Relaxed crystal structures

CsSn2Br5 (Ima2), relaxed in r2SCAN+rVV10:
{"group": "Ima2", "cell": {"a": 15.155, "b": 8.455, "c": 8.479}, "sites": [["Cs", "4a", 0, 0, 0], ["Sn", "4b", 0.25, 0.6755, 0.1945], ["Sn", "4b", 0.25, 0.3119, 0.8361], ["Br", "4b", 0.25, 0.0011, 0.9935], ["Br", "8c", 0.3801, 0.8438, 0.3418], ["Br", "8c", 0.3798, 0.1623, 0.6602]]}

CsSnBrCl2 (P21/c), relaxed in r2SCAN+rVV10:
{"group": "P2_1/n", "cell": {"a": 16.064, "b": 7.355, "c": 5.927, "beta": 92.97}, "sites": [["Cs", "4e", 0.1523, 0.5102, 0.7492], ["Sn", "4e", 0.1103, 0.0366, 0.2351], ["Cl", "4e", 0.05, 0.3521, 0.2314], ["Cl", "4e", 0.2524, 0.1885, 0.236], ["Br", "4e", 0.1182, 0.0223, 0.7074]]}

CsSn2Cl5 (Ima2), relaxed in r2SCAN+rVV10:
{"group": "Ima2", "cell": {"a": 14.741, "b": 8.08, "c": 8.111}, "sites": [["Cs", "4a", 0, 0, 0], ["Sn", "4b", 0.25, 0.6737, 0.1903], ["Sn", "4b", 0.25, 0.3145, 0.837], ["Cl", "4b", 0.25, 0.0019, 0.9908], ["Cl", "8c", 0.3762, 0.8377, 0.3353], ["Cl", "8c", 0.3761, 0.168, 0.6657]]}

CsSnBr2F (P21/c), relaxed in r2SCAN+rVV10:
{"group": "P2_1/n", "cell": {"a": 15.093, "b": 7.594, "c": 6.002, "beta": 98}, "sites": [["Cs", "4e", 0.1393, 0.5286, 0.7029], ["Sn", "4e", 0.0941, 0.0945, 0.2343], ["F", "4e", 0.0417, 0.337, 0.2876], ["Br", "4e", 0.2555, 0.2581, 0.2565], ["Br", "4e", 0.1183, 0.0361, 0.6868]]}

CsSnBrCl2 (P21/c), relaxed in r2SCAN+rVV10:
{"group": "P2_1/n", "cell": {"a": 17.068, "b": 7.174, "c": 5.651, "beta": 90.99}, "sites": [["Cs", "4e", 0.1577, 0.4915, 0.7613], ["Sn", "4e", 0.1152, -0.0042, 0.2593], ["Br", "4e", 0.0393, 0.322, 0.2547], ["Cl", "4e", 0.2422, 0.1798, 0.2305], ["Cl", "4e", 0.1362, 0.0045, 0.7163]]}

Cs2Sn2BrCl5 (P21/c), relaxed in r2SCAN+rVV10:
{"group": "P2_1/n", "cell": {"a": 17.411, "b": 7.292, "c": 11.642, "beta": 112.87}, "sites": [["Cs", "4e", 0.1532, 0.5009, 0.4526], ["Cs", "4e", 0.1543, 0.5065, 0.9529], ["Sn", "4e", 0.108, 0.0248, 0.165], ["Sn", "4e", 0.1089, 0.0328, 0.6787], ["Cl", "4e", 0.0453, 0.3397, 0.1341], ["Cl", "4e", 0.0486, 0.3518, 0.6441], ["Cl", "4e", 0.2488, 0.1831, 0.238], ["Cl", "4e", 0.2504, 0.1892, 0.7419], ["Br", "4e", 0.1168, 0.0119, 0.4072], ["Cl", "4e", 0.1249, 0.0277, 0.9112]]}

CsSnBr2Cl (P21/c), relaxed in r2SCAN+rVV10:
{"group": "P2_1/n", "cell": {"a": 16.664, "b": 7.353, "c": 5.931, "beta": 91.4}, "sites": [["Cs", "4e", 0.159, 0.507, 0.7534], ["Sn", "4e", 0.1128, 0.0261, 0.247], ["Br", "4e", 0.047, 0.3558, 0.2431], ["Cl", "4e", 0.2486, 0.1828, 0.2385], ["Br", "4e", 0.1212, 0.0186, 0.7212]]}

CsSnF3 (R3m), relaxed in r2SCAN+rVV10:
{"group": "R3m", "cell": {"a": 6.997, "c": 7.729}, "sites": [["Cs", "3a", 0, 0, 0], ["Sn", "3a", 0, 0, 0.5088], ["F", "9b", 0.1331, 0.2662, 0.3381]]}

Cs2Sn2BrCl5 (Pmc21), relaxed in r2SCAN+rVV10:
{"group": "Pmc2_1", "cell": {"a": 11.03, "b": 8.466, "c": 7.368}, "sites": [["Cs", "2a", 0, 0.7279, 0.02], ["Cs", "2b", 0.5, 0.7388, 0.9755], ["Sn", "4c", 0.2574, 0.2446, -0.0238], ["Br", "2a", 0, 0.8456, 0.522], ["Cl", "2b", 0.5, 0.6715, 0.4784], ["Cl", "4c", 0.2258, 0.4387, 0.2423], ["Cl", "4c", 0.3092, -0.025, 0.6987]]}

Cs2Sn2BrCl5 (Pc), relaxed in r2SCAN+rVV10:
{"group": "Pn", "cell": {"a": 15.87, "b": 7.483, "c": 5.747, "beta": 94.41}, "sites": [["Cs", "2a", 0.1547, 0.2394, 0.7535], ["Cs", "2a", 0.345, 0.7272, 0.7645], ["Sn", "2a", 0.0999, 0.7746, 0.2473], ["Sn", "2a", 0.3941, 0.2778, 0.278], ["Br", "2a", 0.2523, 0.9398, 0.2439], ["Cl", "2a", 0.0392, 0.0844, 0.2333], ["Cl", "2a", 0.1178, 0.7702, 0.6966], ["Cl", "2a", 0.4578, 0.5869, 0.2853], ["Cl", "2a", 0.2514, 0.4363, 0.2775], ["Cl", "2a", 0.3795, 0.2679, 0.8266]]}
